Relaxed structures from a DFT study of an adlayer of Cp on Ir(211)

They can include metastable forms and reference structures, such as a clean host or a free molecule. Learned potentials proposed many of the starting structures, and made any amorphous part.

A slab (C45H45Ir120), relaxed in rev-vdW-DF2 with the first 60 atoms held:
210
Lattice="13.643 0 0 -2.7286 13.3674 0 0 0 27.5" pbc="T T F"
Ir 6.822 0 6
Ir -0.273 1.337 6
Ir 6.276 2.674 6
Ir -0.819 4.01 6
Ir 5.73 5.347 6
Ir -1.364 6.684 6
Ir 5.184 8.02 6
Ir -1.91 9.357 6
Ir 4.639 10.694 6
Ir -2.456 12.031 6
Ir 2.183 0.446 6.788
Ir 8.732 1.782 6.788
Ir 1.637 3.119 6.788
Ir 8.186 4.456 6.788
Ir 1.091 5.792 6.788
Ir 7.64 7.129 6.788
Ir 0.546 8.466 6.788
Ir 7.094 9.803 6.788
Ir 0 11.139 6.788
Ir 6.549 12.476 6.788
Ir 11.187 0.891 7.575
Ir 4.093 2.228 7.575
Ir 10.642 3.565 7.575
Ir 3.547 4.901 7.575
Ir 10.096 6.238 7.575
Ir 3.002 7.575 7.575
Ir 9.55 8.912 7.575
Ir 2.456 10.248 7.575
Ir 9.004 11.585 7.575
Ir 1.91 12.922 7.575
Ir 0 0 8.363
Ir 6.549 1.337 8.363
Ir -0.546 2.674 8.363
Ir 6.003 4.01 8.363
Ir -1.091 5.347 8.363
Ir 5.457 6.684 8.363
Ir -1.637 8.02 8.363
Ir 4.912 9.357 8.363
Ir -2.183 10.694 8.363
Ir 4.366 12.031 8.363
Ir 9.004 0.446 9.151
Ir 1.91 1.782 9.151
Ir 8.459 3.119 9.151
Ir 1.364 4.456 9.151
Ir 7.913 5.792 9.151
Ir 0.819 7.129 9.151
Ir 7.367 8.466 9.151
Ir 0.273 9.803 9.151
Ir 6.822 11.139 9.151
Ir -0.273 12.476 9.151
Ir 4.366 0.891 9.938
Ir 10.914 2.228 9.938
Ir 3.82 3.565 9.938
Ir 10.369 4.901 9.938
Ir 3.274 6.238 9.938
Ir 9.823 7.575 9.938
Ir 2.729 8.912 9.938
Ir 9.277 10.248 9.938
Ir 2.183 11.585 9.938
Ir 8.732 12.922 9.938
Ir 6.812 -0.001 10.691
Ir 13.338 1.337 10.742
Ir 6.25 2.67 10.689
Ir 12.799 4.005 10.709
Ir 5.704 5.349 10.696
Ir 12.255 6.685 10.695
Ir 5.166 8.03 10.717
Ir 11.71 9.358 10.716
Ir 4.622 10.68 10.72
Ir 11.163 12.029 10.741
Ir -0.021 11.127 11.447
Ir 2.143 0.441 11.451
Ir 8.706 1.791 11.485
Ir 1.597 3.106 11.459
Ir 8.151 4.45 11.494
Ir 1.063 5.795 11.469
Ir 7.622 7.123 11.498
Ir 0.515 8.46 11.473
Ir 7.08 9.8 11.488
Ir 6.529 12.481 11.456
Ir 11.198 0.894 12.321
Ir 4.1 2.208 12.309
Ir 10.618 3.547 12.277
Ir 3.554 4.901 12.306
Ir 10.072 6.243 12.31
Ir 3.013 7.568 12.281
Ir 9.551 8.905 12.315
Ir 2.47 10.239 12.327
Ir 9.002 11.618 12.319
Ir 1.927 12.922 12.271
Ir 5.972 4.004 13.019
Ir -1.098 5.376 13.023
Ir 5.436 6.664 13.032
Ir 4.371 12.036 13.042
Ir 6.542 1.341 13.053
Ir 11.989 8.015 13.104
Ir 11.437 10.69 13.23
Ir 13.629 0.025 13.271
Ir -0.552 2.741 13.331
Ir 4.922 9.387 13.281
Ir 1.403 4.441 13.743
Ir 0.26 9.789 13.735
Ir -0.249 12.473 13.722
Ir 8.956 0.47 13.758
Ir 1.927 1.793 13.76
Ir 6.795 11.211 13.788
Ir 8.387 3.128 13.893
Ir 7.878 5.756 13.878
Ir 0.741 7.108 13.893
Ir 7.352 8.351 13.851
Ir 10.409 4.889 14.538
Ir 3.206 6.197 14.546
Ir 4.367 0.859 14.568
Ir 10.793 2.194 14.576
Ir 3.77 3.49 14.609
Ir 9.885 7.581 14.628
Ir 2.593 8.861 14.58
Ir 9.135 10.248 14.57
Ir 2.177 11.543 14.629
Ir 8.57 12.917 14.761
C 5.393 9.582 15.441
C -1.905 10.915 15.401
C -2.361 13.223 15.418
C -0.663 3.531 15.47
H 5.94 5.253 15.508
C -1.237 12.25 15.488
H 6.602 2.878 15.555
C 6.066 8.298 15.655
H -1.322 10.056 15.738
H 0.626 0.851 15.801
H 0.391 3.64 15.774
C 7.392 3.596 15.832
C 12.148 4.759 15.763
C 6.972 5.031 15.828
H 5.529 7.359 15.761
C 6.403 10.633 15.756
H 4.645 12.62 15.78
H -1.005 5.717 15.875
H 4.41 9.752 15.867
C 10.408 11.062 16.05
C 3.599 12.647 16.041
C 12.227 2.435 16.122
C 0.92 7.08 16.06
C 7.403 8.528 16.054
C 10.151 12.539 16.1
H -1.088 8.251 16.218
C 7.683 9.959 16.176
C 5.574 0.532 16.267
H 8.543 0.925 16.311
C 1.995 6.089 16.323
C 1.533 8.403 16.393
H 6.062 11.462 16.374
H -0.623 12.404 16.38
H 12.727 1.541 16.477
H 8.049 7.778 16.478
C 4.234 0.119 16.627
C 10.997 4.391 16.561
H -0.025 6.869 16.563
C 2.885 11.555 16.628
H 6.057 1.424 16.665
C 11.009 2.938 16.688
H 3.546 4.506 16.716
H 1.738 5.088 16.664
H 10.511 6.59 16.661
C 3.216 6.767 16.676
C 2.915 8.2 16.714
C 1.531 12.006 16.724
C 3.612 3.411 16.79
C 10.466 7.685 16.767
H 0.936 9.234 16.769
C 7.694 13.182 16.858
C 9.028 0.262 17.026
H 11.082 0.674 17.012
H 1.41 2.802 16.977
C 11.789 8.284 16.981
H 10.253 10.502 16.979
C 8.053 3.393 17.09
C 7.383 5.558 17.094
H 8.152 10.287 17.104
H 3.303 10.655 17.061
H 9.956 12.933 17.103
H 3.525 0.72 17.194
H 0.743 11.407 17.179
H 10.549 5.004 17.343
H 4.036 6.336 17.255
H 3.528 8.87 17.316
H 10.429 2.412 17.441
C 2.402 2.826 17.419
H 8.428 2.444 17.455
H 7.1 6.529 17.487
H 5.687 3.539 17.709
C 4.674 3.16 17.787
C 8.056 4.577 17.828
C 9.725 8.043 18
C 7.91 12.305 18.048
C -1.814 8.934 18.183
C 5.773 13.114 18.177
H 8.74 7.683 18.287
H 8.849 11.832 18.327
C 2.727 2.315 18.644
H -0.973 9.496 18.593
H 4.766 13.289 18.562
H 8.465 4.703 18.831
C 10.544 8.765 18.826
C 6.782 12.299 18.818
C 4.14 2.536 18.879
H 2.039 1.829 19.337
H 4.673 2.28 19.795
H 10.286 9.115 19.826
H 6.666 11.793 19.776

A slab (Ir120), relaxed in rev-vdW-DF2 with the first 60 atoms held:
120
Lattice="13.643 0 0 -2.7286 13.3674 0 0 0 27.5" pbc="T T F"
Ir 6.822 0 6
Ir -0.273 1.337 6
Ir 6.276 2.674 6
Ir -0.819 4.01 6
Ir 5.73 5.347 6
Ir -1.364 6.684 6
Ir 5.184 8.02 6
Ir -1.91 9.357 6
Ir 4.639 10.694 6
Ir -2.456 12.031 6
Ir 2.183 0.446 6.788
Ir 8.732 1.782 6.788
Ir 1.637 3.119 6.788
Ir 8.186 4.456 6.788
Ir 1.091 5.792 6.788
Ir 7.64 7.129 6.788
Ir 0.546 8.466 6.788
Ir 7.094 9.803 6.788
Ir 0 11.139 6.788
Ir 6.549 12.476 6.788
Ir 11.187 0.891 7.575
Ir 4.093 2.228 7.575
Ir 10.642 3.565 7.575
Ir 3.547 4.901 7.575
Ir 10.096 6.238 7.575
Ir 3.002 7.575 7.575
Ir 9.55 8.912 7.575
Ir 2.456 10.248 7.575
Ir 9.004 11.585 7.575
Ir 1.91 12.922 7.575
Ir 0 0 8.363
Ir 6.549 1.337 8.363
Ir -0.546 2.674 8.363
Ir 6.003 4.01 8.363
Ir -1.091 5.347 8.363
Ir 5.457 6.684 8.363
Ir -1.637 8.02 8.363
Ir 4.912 9.357 8.363
Ir -2.183 10.694 8.363
Ir 4.366 12.031 8.363
Ir 9.004 0.446 9.151
Ir 1.91 1.782 9.151
Ir 8.459 3.119 9.151
Ir 1.364 4.456 9.151
Ir 7.913 5.792 9.151
Ir 0.819 7.129 9.151
Ir 7.367 8.466 9.151
Ir 0.273 9.803 9.151
Ir 6.822 11.139 9.151
Ir -0.273 12.476 9.151
Ir 4.366 0.891 9.938
Ir 10.914 2.228 9.938
Ir 3.82 3.565 9.938
Ir 10.369 4.901 9.938
Ir 3.274 6.238 9.938
Ir 9.823 7.575 9.938
Ir 2.729 8.912 9.938
Ir 9.277 10.248 9.938
Ir 2.183 11.585 9.938
Ir 8.732 12.922 9.938
Ir 13.344 1.332 10.722
Ir 6.25 2.669 10.722
Ir 12.799 4.005 10.722
Ir 5.704 5.342 10.722
Ir 12.253 6.679 10.722
Ir 5.159 8.016 10.722
Ir 11.707 9.352 10.722
Ir 4.613 10.689 10.722
Ir 11.162 12.026 10.722
Ir 4.067 13.363 10.722
Ir 2.146 0.438 11.454
Ir 8.694 1.775 11.454
Ir 1.6 3.112 11.454
Ir 8.149 4.449 11.454
Ir 1.054 5.785 11.454
Ir 7.603 7.122 11.454
Ir 0.509 8.459 11.454
Ir 7.057 9.795 11.454
Ir -0.037 11.132 11.454
Ir 6.511 12.469 11.454
Ir 11.19 0.893 12.262
Ir 4.096 2.229 12.263
Ir 10.645 3.566 12.262
Ir 3.551 4.903 12.263
Ir 10.099 6.24 12.263
Ir 3.005 7.576 12.263
Ir 9.553 8.913 12.263
Ir 2.459 10.25 12.263
Ir 9.008 11.586 12.262
Ir 1.913 12.923 12.263
Ir 13.635 0 13.144
Ir 6.541 1.337 13.144
Ir 13.089 2.674 13.144
Ir 5.995 4.011 13.144
Ir 12.544 5.347 13.144
Ir 5.449 6.684 13.144
Ir 11.998 8.021 13.144
Ir 4.904 9.357 13.144
Ir 11.452 10.694 13.144
Ir 4.358 12.031 13.144
Ir 8.981 0.442 13.779
Ir 1.887 1.779 13.78
Ir 8.436 3.115 13.78
Ir 1.342 4.452 13.78
Ir 7.891 5.789 13.78
Ir 0.796 7.126 13.78
Ir 7.345 8.462 13.78
Ir 0.25 9.799 13.78
Ir 6.799 11.136 13.78
Ir -0.296 12.473 13.78
Ir 4.258 0.87 14.503
Ir 10.807 2.207 14.503
Ir 3.713 3.544 14.504
Ir 10.262 4.88 14.503
Ir 3.167 6.217 14.504
Ir 9.716 7.554 14.504
Ir 2.622 8.891 14.504
Ir 9.17 10.228 14.503
Ir 2.076 11.564 14.503
Ir 8.624 12.901 14.503
